Relaxed surfaces of TlFeAlH6 (C2/m)

Miller indices refer to the conventional cell with roughly a = 7.0 Å, b = 7.2 Å, c = 4.4 Å, beta = 106.5°. A slab's termination, or an adsorbate's site, needn't be the most stable one. Unless it was free, the lattice is the bulk crystal's, which may come from another functional.

A (100) slab (4 Al, 4 Fe, 24 H and 4 Tl atoms), relaxed in r2SCAN+rVV10 with the first 16 atoms held:
36
Lattice="4.3583 0 0 0 7.2311 0 0 0 27.1679" pbc="T T F"
H 4.105 2.484 11.251
H 4.105 4.747 11.251
Tl 3.195 0 11.898
Al 1.016 3.616 11.898
Fe 3.195 3.616 11.898
H 2.285 2.484 12.545
H 2.285 4.747 12.545
H 4.103 3.616 13.224
H 1.124 0 13.944
H 2.941 1.131 14.623
H 2.941 6.1 14.623
Fe 2.032 0 15.27
Al 4.211 0 15.27
Tl 2.032 3.616 15.27
H 1.122 1.131 15.917
H 1.122 6.1 15.917
H 3.385 0 7.36
H 0.762 1.128 7.996
H 0.762 6.103 7.996
Al 2.053 0 8.569
Fe 4.232 0 8.701
Tl 3.893 3.616 8.7
H 3.307 1.123 9.333
H 3.307 6.108 9.333
H 0.844 0 9.986
H 2.264 3.616 10.584
H 2.963 0 16.583
H 0.025 3.616 17.182
H 1.919 2.493 17.835
H 1.919 4.738 17.835
Tl 1.334 0 18.468
Fe 0.995 3.616 18.467
Al 3.174 3.616 18.598
H 0.107 2.488 19.172
H 0.107 4.743 19.172
H 1.842 3.616 19.808
